Relaxed point defects in Lu6Os6Ga16Si (R3m)

Each is one defect in a periodic cell, named by the atoms that it adds and removes. Nearby atoms may have rearranged, and its site needn't be the most stable one. Unless it was free, the lattice is the bulk crystal's, which may come from another functional.

One interstitial He atom (Ga32HeLu12Os12Si2), relaxed in r2SCAN with the lattice free:
59
Lattice="4.4557 7.7174 0 4.4557 -7.7174 0 0 25.7247 -14.6441" pbc="T T T"
Ga 4.479 23.164 -14.157
Ga 2.704 27.284 -13.632
Ga 6.255 27.284 -13.632
Ga 4.479 30.359 -13.632
Lu 4.479 20.358 -13.021
Lu 2.049 24.568 -13.021
Lu 6.91 24.568 -13.021
Ga 1.947 21.703 -12.066
Ga 7.011 21.703 -12.066
Ga 4.479 26.088 -12.066
Si 4.479 18.02 -11.382
He 4.479 23.164 -11.066
Os 4.479 15.53 -11.05
Os 2.323 19.265 -11.05
Os 6.636 19.265 -11.05
Ga 4.479 12.875 -10.602
Ga 2.558 16.91 -9.97
Ga 6.4 16.91 -9.97
Ga 4.479 20.238 -9.97
Lu 4.479 10.488 -9.038
Lu 2.413 14.068 -9.038
Lu 6.546 14.068 -9.038
Ga 4.479 15.922 -8.422
Ga 2.662 19.068 -8.422
Ga 6.296 19.068 -8.422
Ga 4.479 7.73 -7.934
Ga 4.479 12.875 -7.444
Os 2.249 16.732 -7.386
Os 6.709 16.732 -7.386
Os 4.479 20.594 -7.386
Ga 4.479 18.02 -6.722
Ga 2.743 6.727 -6.235
Ga 6.216 6.727 -6.235
Ga 4.479 9.735 -6.235
Lu 2.486 11.724 -5.68
Lu 6.473 11.724 -5.68
Lu 4.479 15.177 -5.68
Ga 4.479 5.329 -4.699
Ga 2.4 8.93 -4.699
Ga 6.558 8.93 -4.699
Si 4.479 12.875 -3.95
Os 2.164 6.393 -3.717
Os 6.795 6.393 -3.717
Os 4.479 10.403 -3.717
Ga 4.479 7.73 -3.451
Ga 4.479 -0.208 -2.685
Ga 2.06 3.981 -2.685
Ga 6.898 3.981 -2.685
Lu 2.045 1.179 -1.752
Lu 6.914 1.179 -1.752
Lu 4.479 5.396 -1.752
Ga 4.479 -4.629 -1.144
Ga 2.688 -1.526 -1.144
Ga 6.271 -1.526 -1.144
Ga 4.479 2.585 -0.74
Ga 4.479 7.73 -0.078
Os 2.261 -3.841 -0.041
Os 4.479 0.001 -0.041
Os 2.242 3.876 -0.041
